Relaxed surfaces of Li8NiMg (P4mm)

Miller indices refer to the conventional cell with roughly a = 3.0 Å, c = 63.3 Å. A slab's termination, or an adsorbate's site, needn't be the most stable one. Unless it was free, the lattice is the bulk crystal's, which may come from another functional.

A (001) slab (24 Li, 3 Mg and 3 Ni atoms), relaxed in RPBE with the first 24 atoms held:
30
Lattice="3.0488 0 0 0 3.0488 0 0 0 75.0491" pbc="T T F"
Li 1.524 1.524 12.423
Li 0 0 14.653
Li 1.524 1.524 16.906
Li 0 0 19.148
Li 1.524 1.524 21.386
Li 0 0 23.627
Li 1.524 1.524 25.872
Li 0 0 28.114
Li 1.524 1.524 30.354
Li 0 0 32.596
Li 1.524 1.524 34.837
Li 0 0 37.081
Li 1.524 1.524 39.321
Li 0 0 41.562
Li 1.524 1.524 43.804
Li 0 0 46.047
Li 1.524 1.524 48.289
Li 0 0 50.527
Li 1.524 1.524 52.769
Li 0 0 55.02
Li 1.524 1.524 57.268
Li 0 0 59.463
Mg 1.524 1.524 61.723
Ni 0 0 63.294
Li 0 0 7.142
Ni 1.524 1.524 8.604
Mg 0 0 10.132
Mg 1.524 1.524 64.911
Ni 0 0 66.457
Li 1.524 1.524 67.913

A (001) slab with N added as an adsorbate (96 Li, 12 Mg, 1 N and 12 Ni atoms), relaxed in RPBE with the first 108 atoms held:
121
Lattice="6.0977 0 0 0 6.0977 0 0 0 75.0491" pbc="T T F"
Li 0 0 5.892
Li 3.049 0 5.892
Li 0 3.049 5.892
Li 3.049 3.049 5.892
Ni 1.524 1.524 7.354
Ni 4.573 1.524 7.354
Ni 1.524 4.573 7.354
Ni 4.573 4.573 7.354
Mg 0 0 8.882
Mg 3.049 0 8.882
Mg 0 3.049 8.882
Mg 3.049 3.049 8.882
Li 1.524 1.524 11.173
Li 4.573 1.524 11.173
Li 1.524 4.573 11.173
Li 4.573 4.573 11.173
Li 0 0 13.403
Li 3.049 0 13.403
Li 0 3.049 13.403
Li 3.049 3.049 13.403
Li 1.524 1.524 15.656
Li 4.573 1.524 15.656
Li 1.524 4.573 15.656
Li 4.573 4.573 15.656
Li 0 0 17.898
Li 3.049 0 17.898
Li 0 3.049 17.898
Li 3.049 3.049 17.898
Li 1.524 1.524 20.136
Li 4.573 1.524 20.136
Li 1.524 4.573 20.136
Li 4.573 4.573 20.136
Li 0 0 22.377
Li 3.049 0 22.377
Li 0 3.049 22.377
Li 3.049 3.049 22.377
Li 1.524 1.524 24.622
Li 4.573 1.524 24.622
Li 1.524 4.573 24.622
Li 4.573 4.573 24.622
Li 0 0 26.864
Li 3.049 0 26.864
Li 0 3.049 26.864
Li 3.049 3.049 26.864
Li 1.524 1.524 29.104
Li 4.573 1.524 29.104
Li 1.524 4.573 29.104
Li 4.573 4.573 29.104
Li 0 0 31.346
Li 3.049 0 31.346
Li 0 3.049 31.346
Li 3.049 3.049 31.346
Li 1.524 1.524 33.587
Li 4.573 1.524 33.587
Li 1.524 4.573 33.587
Li 4.573 4.573 33.587
Li 0 0 35.831
Li 3.049 0 35.831
Li 0 3.049 35.831
Li 3.049 3.049 35.831
Li 1.524 1.524 38.071
Li 4.573 1.524 38.071
Li 1.524 4.573 38.071
Li 4.573 4.573 38.071
Li 0 0 40.312
Li 3.049 0 40.312
Li 0 3.049 40.312
Li 3.049 3.049 40.312
Li 1.524 1.524 42.554
Li 4.573 1.524 42.554
Li 1.524 4.573 42.554
Li 4.573 4.573 42.554
Li 0 0 44.797
Li 3.049 0 44.797
Li 0 3.049 44.797
Li 3.049 3.049 44.797
Li 1.524 1.524 47.039
Li 4.573 1.524 47.039
Li 1.524 4.573 47.039
Li 4.573 4.573 47.039
Li 0 0 49.277
Li 3.049 0 49.277
Li 0 3.049 49.277
Li 3.049 3.049 49.277
Li 1.524 1.524 51.519
Li 4.573 1.524 51.519
Li 1.524 4.573 51.519
Li 4.573 4.573 51.519
Li 0 0 53.77
Li 3.049 0 53.77
Li 0 3.049 53.77
Li 3.049 3.049 53.77
Li 1.524 1.524 56.018
Li 4.573 1.524 56.018
Li 1.524 4.573 56.018
Li 4.573 4.573 56.018
Li 0 0 58.213
Li 3.049 0 58.213
Li 0 3.049 58.213
Li 3.049 3.049 58.213
Mg 1.524 1.524 60.473
Mg 4.573 1.524 60.473
Mg 1.524 4.573 60.473
Mg 4.573 4.573 60.473
Ni 0 0 62.044
Ni 3.049 0 62.044
Ni 0 3.049 62.044
Ni 3.049 3.049 62.044
Mg 4.573 1.506 63.581
Mg 4.573 4.591 63.581
Mg 1.524 1.526 63.779
Mg 1.524 4.572 63.779
Ni 3.291 3.049 65.229
Ni 5.856 3.049 65.229
Ni 3.31 0 65.329
Ni 5.837 0 65.329
N 1.524 0 65.44
Li 1.524 1.607 66.583
Li 1.524 4.491 66.583
Li 4.573 1.573 66.854
Li 4.573 4.525 66.854

A (001) slab with N added as an adsorbate (96 Li, 12 Mg, 1 N and 12 Ni atoms), relaxed in RPBE with the first 108 atoms held:
121
Lattice="6.0977 0 0 0 6.0977 0 0 0 75.0491" pbc="T T F"
Li 1.524 1.524 5.886
Li 4.573 1.524 5.886
Li 1.524 4.573 5.886
Li 4.573 4.573 5.886
Ni 0 0 7.342
Ni 3.049 0 7.342
Ni 0 3.049 7.342
Ni 3.049 3.049 7.342
Mg 1.524 1.524 8.888
Mg 4.573 1.524 8.888
Mg 1.524 4.573 8.888
Mg 4.573 4.573 8.888
Ni 0 0 10.505
Ni 3.049 0 10.505
Ni 0 3.049 10.505
Ni 3.049 3.049 10.505
Mg 1.524 1.524 12.076
Mg 4.573 1.524 12.076
Mg 1.524 4.573 12.076
Mg 4.573 4.573 12.076
Li 0 0 14.336
Li 3.049 0 14.336
Li 0 3.049 14.336
Li 3.049 3.049 14.336
Li 1.524 1.524 16.531
Li 4.573 1.524 16.531
Li 1.524 4.573 16.531
Li 4.573 4.573 16.531
Li 0 0 18.779
Li 3.049 0 18.779
Li 0 3.049 18.779
Li 3.049 3.049 18.779
Li 1.524 1.524 21.031
Li 4.573 1.524 21.031
Li 1.524 4.573 21.031
Li 4.573 4.573 21.031
Li 0 0 23.272
Li 3.049 0 23.272
Li 0 3.049 23.272
Li 3.049 3.049 23.272
Li 1.524 1.524 25.51
Li 4.573 1.524 25.51
Li 1.524 4.573 25.51
Li 4.573 4.573 25.51
Li 0 0 27.752
Li 3.049 0 27.752
Li 0 3.049 27.752
Li 3.049 3.049 27.752
Li 1.524 1.524 29.995
Li 4.573 1.524 29.995
Li 1.524 4.573 29.995
Li 4.573 4.573 29.995
Li 0 0 32.237
Li 3.049 0 32.237
Li 0 3.049 32.237
Li 3.049 3.049 32.237
Li 1.524 1.524 34.478
Li 4.573 1.524 34.478
Li 1.524 4.573 34.478
Li 4.573 4.573 34.478
Li 0 0 36.718
Li 3.049 0 36.718
Li 0 3.049 36.718
Li 3.049 3.049 36.718
Li 1.524 1.524 38.962
Li 4.573 1.524 38.962
Li 1.524 4.573 38.962
Li 4.573 4.573 38.962
Li 0 0 41.203
Li 3.049 0 41.203
Li 0 3.049 41.203
Li 3.049 3.049 41.203
Li 1.524 1.524 43.445
Li 4.573 1.524 43.445
Li 1.524 4.573 43.445
Li 4.573 4.573 43.445
Li 0 0 45.685
Li 3.049 0 45.685
Li 0 3.049 45.685
Li 3.049 3.049 45.685
Li 1.524 1.524 47.927
Li 4.573 1.524 47.927
Li 1.524 4.573 47.927
Li 4.573 4.573 47.927
Li 0 0 50.172
Li 3.049 0 50.172
Li 0 3.049 50.172
Li 3.049 3.049 50.172
Li 1.524 1.524 52.414
Li 4.573 1.524 52.414
Li 1.524 4.573 52.414
Li 4.573 4.573 52.414
Li 0 0 54.651
Li 3.049 0 54.651
Li 0 3.049 54.651
Li 3.049 3.049 54.651
Li 1.524 1.524 56.893
Li 4.573 1.524 56.893
Li 1.524 4.573 56.893
Li 4.573 4.573 56.893
Li 0 0 59.147
Li 3.049 0 59.147
Li 0 3.049 59.147
Li 3.049 3.049 59.147
Li 1.524 1.524 61.376
Li 4.573 1.524 61.376
Li 1.524 4.573 61.376
Li 4.573 4.573 61.376
Mg 3.049 3.07 63.532
Mg 3.049 6.076 63.532
Mg 0 0.02 63.836
Mg 0 3.029 63.836
Ni 1.789 1.524 65.198
Ni 4.309 1.524 65.198
Ni 1.801 4.573 65.3
Ni 4.296 4.573 65.3
N 0 4.573 65.403
Li 0 0.07 66.571
Li 0 2.979 66.571
Li 3.049 0.041 66.842
Li 3.049 3.007 66.842

A (001) slab with N added as an adsorbate (96 Li, 12 Mg, 1 N and 12 Ni atoms), relaxed in RPBE with the first 108 atoms held:
121
Lattice="6.0977 0 0 0 6.0977 0 0 0 75.0491" pbc="T T F"
Li 0 0 5.892
Li 3.049 0 5.892
Li 0 3.049 5.892
Li 3.049 3.049 5.892
Ni 1.524 1.524 7.354
Ni 4.573 1.524 7.354
Ni 1.524 4.573 7.354
Ni 4.573 4.573 7.354
Mg 0 0 8.882
Mg 3.049 0 8.882
Mg 0 3.049 8.882
Mg 3.049 3.049 8.882
Li 1.524 1.524 11.173
Li 4.573 1.524 11.173
Li 1.524 4.573 11.173
Li 4.573 4.573 11.173
Li 0 0 13.403
Li 3.049 0 13.403
Li 0 3.049 13.403
Li 3.049 3.049 13.403
Li 1.524 1.524 15.656
Li 4.573 1.524 15.656
Li 1.524 4.573 15.656
Li 4.573 4.573 15.656
Li 0 0 17.898
Li 3.049 0 17.898
Li 0 3.049 17.898
Li 3.049 3.049 17.898
Li 1.524 1.524 20.136
Li 4.573 1.524 20.136
Li 1.524 4.573 20.136
Li 4.573 4.573 20.136
Li 0 0 22.377
Li 3.049 0 22.377
Li 0 3.049 22.377
Li 3.049 3.049 22.377
Li 1.524 1.524 24.622
Li 4.573 1.524 24.622
Li 1.524 4.573 24.622
Li 4.573 4.573 24.622
Li 0 0 26.864
Li 3.049 0 26.864
Li 0 3.049 26.864
Li 3.049 3.049 26.864
Li 1.524 1.524 29.104
Li 4.573 1.524 29.104
Li 1.524 4.573 29.104
Li 4.573 4.573 29.104
Li 0 0 31.346
Li 3.049 0 31.346
Li 0 3.049 31.346
Li 3.049 3.049 31.346
Li 1.524 1.524 33.587
Li 4.573 1.524 33.587
Li 1.524 4.573 33.587
Li 4.573 4.573 33.587
Li 0 0 35.831
Li 3.049 0 35.831
Li 0 3.049 35.831
Li 3.049 3.049 35.831
Li 1.524 1.524 38.071
Li 4.573 1.524 38.071
Li 1.524 4.573 38.071
Li 4.573 4.573 38.071
Li 0 0 40.312
Li 3.049 0 40.312
Li 0 3.049 40.312
Li 3.049 3.049 40.312
Li 1.524 1.524 42.554
Li 4.573 1.524 42.554
Li 1.524 4.573 42.554
Li 4.573 4.573 42.554
Li 0 0 44.797
Li 3.049 0 44.797
Li 0 3.049 44.797
Li 3.049 3.049 44.797
Li 1.524 1.524 47.039
Li 4.573 1.524 47.039
Li 1.524 4.573 47.039
Li 4.573 4.573 47.039
Li 0 0 49.277
Li 3.049 0 49.277
Li 0 3.049 49.277
Li 3.049 3.049 49.277
Li 1.524 1.524 51.519
Li 4.573 1.524 51.519
Li 1.524 4.573 51.519
Li 4.573 4.573 51.519
Li 0 0 53.77
Li 3.049 0 53.77
Li 0 3.049 53.77
Li 3.049 3.049 53.77
Li 1.524 1.524 56.018
Li 4.573 1.524 56.018
Li 1.524 4.573 56.018
Li 4.573 4.573 56.018
Li 0 0 58.213
Li 3.049 0 58.213
Li 0 3.049 58.213
Li 3.049 3.049 58.213
Mg 1.524 1.524 60.473
Mg 4.573 1.524 60.473
Mg 1.524 4.573 60.473
Mg 4.573 4.573 60.473
Ni 0 0 62.044
Ni 3.049 0 62.044
Ni 0 3.049 62.044
Ni 3.049 3.049 62.044
Mg 1.534 1.534 63.643
Mg 4.564 1.534 63.643
Mg 1.534 4.564 63.643
Mg 4.564 4.564 63.643
Ni 3.049 0 65.123
Ni 0 3.049 65.123
Ni 0 0 65.161
Ni 3.049 3.049 65.261
Li 1.413 1.413 66.793
Li 4.685 1.413 66.793
Li 1.413 4.685 66.793
Li 4.685 4.685 66.793
N 0 0 66.936

A (001) slab with N added as an adsorbate (96 Li, 12 Mg, 1 N and 12 Ni atoms), relaxed in RPBE with the first 108 atoms held:
121
Lattice="6.0977 0 0 0 6.0977 0 0 0 75.0491" pbc="T T F"
Li 1.524 1.524 5.886
Li 4.573 1.524 5.886
Li 1.524 4.573 5.886
Li 4.573 4.573 5.886
Ni 0 0 7.342
Ni 3.049 0 7.342
Ni 0 3.049 7.342
Ni 3.049 3.049 7.342
Mg 1.524 1.524 8.888
Mg 4.573 1.524 8.888
Mg 1.524 4.573 8.888
Mg 4.573 4.573 8.888
Ni 0 0 10.505
Ni 3.049 0 10.505
Ni 0 3.049 10.505
Ni 3.049 3.049 10.505
Mg 1.524 1.524 12.076
Mg 4.573 1.524 12.076
Mg 1.524 4.573 12.076
Mg 4.573 4.573 12.076
Li 0 0 14.336
Li 3.049 0 14.336
Li 0 3.049 14.336
Li 3.049 3.049 14.336
Li 1.524 1.524 16.531
Li 4.573 1.524 16.531
Li 1.524 4.573 16.531
Li 4.573 4.573 16.531
Li 0 0 18.779
Li 3.049 0 18.779
Li 0 3.049 18.779
Li 3.049 3.049 18.779
Li 1.524 1.524 21.031
Li 4.573 1.524 21.031
Li 1.524 4.573 21.031
Li 4.573 4.573 21.031
Li 0 0 23.272
Li 3.049 0 23.272
Li 0 3.049 23.272
Li 3.049 3.049 23.272
Li 1.524 1.524 25.51
Li 4.573 1.524 25.51
Li 1.524 4.573 25.51
Li 4.573 4.573 25.51
Li 0 0 27.752
Li 3.049 0 27.752
Li 0 3.049 27.752
Li 3.049 3.049 27.752
Li 1.524 1.524 29.995
Li 4.573 1.524 29.995
Li 1.524 4.573 29.995
Li 4.573 4.573 29.995
Li 0 0 32.237
Li 3.049 0 32.237
Li 0 3.049 32.237
Li 3.049 3.049 32.237
Li 1.524 1.524 34.478
Li 4.573 1.524 34.478
Li 1.524 4.573 34.478
Li 4.573 4.573 34.478
Li 0 0 36.718
Li 3.049 0 36.718
Li 0 3.049 36.718
Li 3.049 3.049 36.718
Li 1.524 1.524 38.962
Li 4.573 1.524 38.962
Li 1.524 4.573 38.962
Li 4.573 4.573 38.962
Li 0 0 41.203
Li 3.049 0 41.203
Li 0 3.049 41.203
Li 3.049 3.049 41.203
Li 1.524 1.524 43.445
Li 4.573 1.524 43.445
Li 1.524 4.573 43.445
Li 4.573 4.573 43.445
Li 0 0 45.685
Li 3.049 0 45.685
Li 0 3.049 45.685
Li 3.049 3.049 45.685
Li 1.524 1.524 47.927
Li 4.573 1.524 47.927
Li 1.524 4.573 47.927
Li 4.573 4.573 47.927
Li 0 0 50.172
Li 3.049 0 50.172
Li 0 3.049 50.172
Li 3.049 3.049 50.172
Li 1.524 1.524 52.414
Li 4.573 1.524 52.414
Li 1.524 4.573 52.414
Li 4.573 4.573 52.414
Li 0 0 54.651
Li 3.049 0 54.651
Li 0 3.049 54.651
Li 3.049 3.049 54.651
Li 1.524 1.524 56.893
Li 4.573 1.524 56.893
Li 1.524 4.573 56.893
Li 4.573 4.573 56.893
Li 0 0 59.147
Li 3.049 0 59.147
Li 0 3.049 59.147
Li 3.049 3.049 59.147
Li 1.524 1.524 61.376
Li 4.573 1.524 61.376
Li 1.524 4.573 61.376
Li 4.573 4.573 61.376
Mg 3.049 3.049 63.365
Mg 6.087 3.038 63.705
Mg 3.038 6.087 63.705
Mg 6.073 6.073 63.993
Ni 4.334 1.763 65.152
Ni 1.763 4.334 65.152
Ni 1.686 1.686 65.262
Ni 4.336 4.336 65.293
Li 0.105 0.105 66.796
Li 2.893 0.071 66.815
Li 0.071 2.893 66.815
N 1.492 1.492 67.03
Li 2.885 2.885 67.14

A (001) slab (96 Li, 12 Mg and 12 Ni atoms), relaxed in RPBE with the first 108 atoms held:
120
Lattice="6.0977 0 0 0 6.0977 0 0 0 75.0491" pbc="T T F"
Li 1.524 1.524 5.886
Li 4.573 1.524 5.886
Li 1.524 4.573 5.886
Li 4.573 4.573 5.886
Ni 0 0 7.342
Ni 3.049 0 7.342
Ni 0 3.049 7.342
Ni 3.049 3.049 7.342
Mg 1.524 1.524 8.888
Mg 4.573 1.524 8.888
Mg 1.524 4.573 8.888
Mg 4.573 4.573 8.888
Ni 0 0 10.505
Ni 3.049 0 10.505
Ni 0 3.049 10.505
Ni 3.049 3.049 10.505
Mg 1.524 1.524 12.076
Mg 4.573 1.524 12.076
Mg 1.524 4.573 12.076
Mg 4.573 4.573 12.076
Li 0 0 14.336
Li 3.049 0 14.336
Li 0 3.049 14.336
Li 3.049 3.049 14.336
Li 1.524 1.524 16.531
Li 4.573 1.524 16.531
Li 1.524 4.573 16.531
Li 4.573 4.573 16.531
Li 0 0 18.779
Li 3.049 0 18.779
Li 0 3.049 18.779
Li 3.049 3.049 18.779
Li 1.524 1.524 21.031
Li 4.573 1.524 21.031
Li 1.524 4.573 21.031
Li 4.573 4.573 21.031
Li 0 0 23.272
Li 3.049 0 23.272
Li 0 3.049 23.272
Li 3.049 3.049 23.272
Li 1.524 1.524 25.51
Li 4.573 1.524 25.51
Li 1.524 4.573 25.51
Li 4.573 4.573 25.51
Li 0 0 27.752
Li 3.049 0 27.752
Li 0 3.049 27.752
Li 3.049 3.049 27.752
Li 1.524 1.524 29.995
Li 4.573 1.524 29.995
Li 1.524 4.573 29.995
Li 4.573 4.573 29.995
Li 0 0 32.237
Li 3.049 0 32.237
Li 0 3.049 32.237
Li 3.049 3.049 32.237
Li 1.524 1.524 34.478
Li 4.573 1.524 34.478
Li 1.524 4.573 34.478
Li 4.573 4.573 34.478
Li 0 0 36.718
Li 3.049 0 36.718
Li 0 3.049 36.718
Li 3.049 3.049 36.718
Li 1.524 1.524 38.962
Li 4.573 1.524 38.962
Li 1.524 4.573 38.962
Li 4.573 4.573 38.962
Li 0 0 41.203
Li 3.049 0 41.203
Li 0 3.049 41.203
Li 3.049 3.049 41.203
Li 1.524 1.524 43.445
Li 4.573 1.524 43.445
Li 1.524 4.573 43.445
Li 4.573 4.573 43.445
Li 0 0 45.685
Li 3.049 0 45.685
Li 0 3.049 45.685
Li 3.049 3.049 45.685
Li 1.524 1.524 47.927
Li 4.573 1.524 47.927
Li 1.524 4.573 47.927
Li 4.573 4.573 47.927
Li 0 0 50.172
Li 3.049 0 50.172
Li 0 3.049 50.172
Li 3.049 3.049 50.172
Li 1.524 1.524 52.414
Li 4.573 1.524 52.414
Li 1.524 4.573 52.414
Li 4.573 4.573 52.414
Li 0 0 54.651
Li 3.049 0 54.651
Li 0 3.049 54.651
Li 3.049 3.049 54.651
Li 1.524 1.524 56.893
Li 4.573 1.524 56.893
Li 1.524 4.573 56.893
Li 4.573 4.573 56.893
Li 0 0 59.147
Li 3.049 0 59.147
Li 0 3.049 59.147
Li 3.049 3.049 59.147
Li 1.524 1.524 61.376
Li 4.573 1.524 61.376
Li 1.524 4.573 61.376
Li 4.573 4.573 61.376
Mg 3.051 3.051 63.449
Mg 3.052 0.005 63.728
Mg 0.005 3.052 63.728
Mg 0.002 0.002 63.937
Ni 1.72 1.72 65.274
Ni 4.385 1.721 65.274
Ni 1.721 4.385 65.274
Ni 4.383 4.383 65.273
Li 0.01 0.01 66.654
Li 3.055 0.005 66.712
Li 0.005 3.055 66.712
Li 3.05 3.05 67.026

A (001) slab (96 Li, 12 Mg and 12 Ni atoms), relaxed in RPBE with the first 108 atoms held:
120
Lattice="6.0977 0 0 0 6.0977 0 0 0 75.0491" pbc="T T F"
Li 0 0 5.892
Li 3.049 0 5.892
Li 0 3.049 5.892
Li 3.049 3.049 5.892
Ni 1.524 1.524 7.354
Ni 4.573 1.524 7.354
Ni 1.524 4.573 7.354
Ni 4.573 4.573 7.354
Mg 0 0 8.882
Mg 3.049 0 8.882
Mg 0 3.049 8.882
Mg 3.049 3.049 8.882
Li 1.524 1.524 11.173
Li 4.573 1.524 11.173
Li 1.524 4.573 11.173
Li 4.573 4.573 11.173
Li 0 0 13.403
Li 3.049 0 13.403
Li 0 3.049 13.403
Li 3.049 3.049 13.403
Li 1.524 1.524 15.656
Li 4.573 1.524 15.656
Li 1.524 4.573 15.656
Li 4.573 4.573 15.656
Li 0 0 17.898
Li 3.049 0 17.898
Li 0 3.049 17.898
Li 3.049 3.049 17.898
Li 1.524 1.524 20.136
Li 4.573 1.524 20.136
Li 1.524 4.573 20.136
Li 4.573 4.573 20.136
Li 0 0 22.377
Li 3.049 0 22.377
Li 0 3.049 22.377
Li 3.049 3.049 22.377
Li 1.524 1.524 24.622
Li 4.573 1.524 24.622
Li 1.524 4.573 24.622
Li 4.573 4.573 24.622
Li 0 0 26.864
Li 3.049 0 26.864
Li 0 3.049 26.864
Li 3.049 3.049 26.864
Li 1.524 1.524 29.104
Li 4.573 1.524 29.104
Li 1.524 4.573 29.104
Li 4.573 4.573 29.104
Li 0 0 31.346
Li 3.049 0 31.346
Li 0 3.049 31.346
Li 3.049 3.049 31.346
Li 1.524 1.524 33.587
Li 4.573 1.524 33.587
Li 1.524 4.573 33.587
Li 4.573 4.573 33.587
Li 0 0 35.831
Li 3.049 0 35.831
Li 0 3.049 35.831
Li 3.049 3.049 35.831
Li 1.524 1.524 38.071
Li 4.573 1.524 38.071
Li 1.524 4.573 38.071
Li 4.573 4.573 38.071
Li 0 0 40.312
Li 3.049 0 40.312
Li 0 3.049 40.312
Li 3.049 3.049 40.312
Li 1.524 1.524 42.554
Li 4.573 1.524 42.554
Li 1.524 4.573 42.554
Li 4.573 4.573 42.554
Li 0 0 44.797
Li 3.049 0 44.797
Li 0 3.049 44.797
Li 3.049 3.049 44.797
Li 1.524 1.524 47.039
Li 4.573 1.524 47.039
Li 1.524 4.573 47.039
Li 4.573 4.573 47.039
Li 0 0 49.277
Li 3.049 0 49.277
Li 0 3.049 49.277
Li 3.049 3.049 49.277
Li 1.524 1.524 51.519
Li 4.573 1.524 51.519
Li 1.524 4.573 51.519
Li 4.573 4.573 51.519
Li 0 0 53.77
Li 3.049 0 53.77
Li 0 3.049 53.77
Li 3.049 3.049 53.77
Li 1.524 1.524 56.018
Li 4.573 1.524 56.018
Li 1.524 4.573 56.018
Li 4.573 4.573 56.018
Li 0 0 58.213
Li 3.049 0 58.213
Li 0 3.049 58.213
Li 3.049 3.049 58.213
Mg 1.524 1.524 60.473
Mg 4.573 1.524 60.473
Mg 1.524 4.573 60.473
Mg 4.573 4.573 60.473
Ni 0 0 62.044
Ni 3.049 0 62.044
Ni 0 3.049 62.044
Ni 3.049 3.049 62.044
Mg 1.525 1.525 63.663
Mg 4.573 1.525 63.663
Mg 1.525 4.573 63.663
Mg 4.573 4.573 63.663
Ni 0 0 65.212
Ni 3.049 0 65.213
Ni 0 3.049 65.213
Ni 3.049 3.049 65.213
Li 1.524 1.524 66.667
Li 4.573 1.524 66.667
Li 1.524 4.573 66.667
Li 4.573 4.573 66.667

A (001) slab with N2 added as an adsorbate (96 Li, 12 Mg, 2 N and 12 Ni atoms), relaxed in RPBE with the first 108 atoms held:
122
Lattice="6.0977 0 0 0 6.0977 0 0 0 75.0491" pbc="T T F"
Li 1.524 1.524 5.886
Li 4.573 1.524 5.886
Li 1.524 4.573 5.886
Li 4.573 4.573 5.886
Ni 0 0 7.342
Ni 3.049 0 7.342
Ni 0 3.049 7.342
Ni 3.049 3.049 7.342
Mg 1.524 1.524 8.888
Mg 4.573 1.524 8.888
Mg 1.524 4.573 8.888
Mg 4.573 4.573 8.888
Ni 0 0 10.505
Ni 3.049 0 10.505
Ni 0 3.049 10.505
Ni 3.049 3.049 10.505
Mg 1.524 1.524 12.076
Mg 4.573 1.524 12.076
Mg 1.524 4.573 12.076
Mg 4.573 4.573 12.076
Li 0 0 14.336
Li 3.049 0 14.336
Li 0 3.049 14.336
Li 3.049 3.049 14.336
Li 1.524 1.524 16.531
Li 4.573 1.524 16.531
Li 1.524 4.573 16.531
Li 4.573 4.573 16.531
Li 0 0 18.779
Li 3.049 0 18.779
Li 0 3.049 18.779
Li 3.049 3.049 18.779
Li 1.524 1.524 21.031
Li 4.573 1.524 21.031
Li 1.524 4.573 21.031
Li 4.573 4.573 21.031
Li 0 0 23.272
Li 3.049 0 23.272
Li 0 3.049 23.272
Li 3.049 3.049 23.272
Li 1.524 1.524 25.51
Li 4.573 1.524 25.51
Li 1.524 4.573 25.51
Li 4.573 4.573 25.51
Li 0 0 27.752
Li 3.049 0 27.752
Li 0 3.049 27.752
Li 3.049 3.049 27.752
Li 1.524 1.524 29.995
Li 4.573 1.524 29.995
Li 1.524 4.573 29.995
Li 4.573 4.573 29.995
Li 0 0 32.237
Li 3.049 0 32.237
Li 0 3.049 32.237
Li 3.049 3.049 32.237
Li 1.524 1.524 34.478
Li 4.573 1.524 34.478
Li 1.524 4.573 34.478
Li 4.573 4.573 34.478
Li 0 0 36.718
Li 3.049 0 36.718
Li 0 3.049 36.718
Li 3.049 3.049 36.718
Li 1.524 1.524 38.962
Li 4.573 1.524 38.962
Li 1.524 4.573 38.962
Li 4.573 4.573 38.962
Li 0 0 41.203
Li 3.049 0 41.203
Li 0 3.049 41.203
Li 3.049 3.049 41.203
Li 1.524 1.524 43.445
Li 4.573 1.524 43.445
Li 1.524 4.573 43.445
Li 4.573 4.573 43.445
Li 0 0 45.685
Li 3.049 0 45.685
Li 0 3.049 45.685
Li 3.049 3.049 45.685
Li 1.524 1.524 47.927
Li 4.573 1.524 47.927
Li 1.524 4.573 47.927
Li 4.573 4.573 47.927
Li 0 0 50.172
Li 3.049 0 50.172
Li 0 3.049 50.172
Li 3.049 3.049 50.172
Li 1.524 1.524 52.414
Li 4.573 1.524 52.414
Li 1.524 4.573 52.414
Li 4.573 4.573 52.414
Li 0 0 54.651
Li 3.049 0 54.651
Li 0 3.049 54.651
Li 3.049 3.049 54.651
Li 1.524 1.524 56.893
Li 4.573 1.524 56.893
Li 1.524 4.573 56.893
Li 4.573 4.573 56.893
Li 0 0 59.147
Li 3.049 0 59.147
Li 0 3.049 59.147
Li 3.049 3.049 59.147
Li 1.524 1.524 61.376
Li 4.573 1.524 61.376
Li 1.524 4.573 61.376
Li 4.573 4.573 61.376
Mg 0 0 63.419
Mg 3.049 0 63.713
Mg 0 3.049 63.713
Mg 3.049 3.049 63.924
Ni 1.32 1.32 65.252
Ni 4.778 1.32 65.252
Ni 1.32 4.778 65.252
Ni 4.778 4.778 65.252
Li 3.049 3.049 66.615
Li 3.05 0 66.669
Li 0.001 3.049 66.669
Li 0.001 0 67.12
N 0.002 0.001 69.261
N 0.003 0.001 70.376
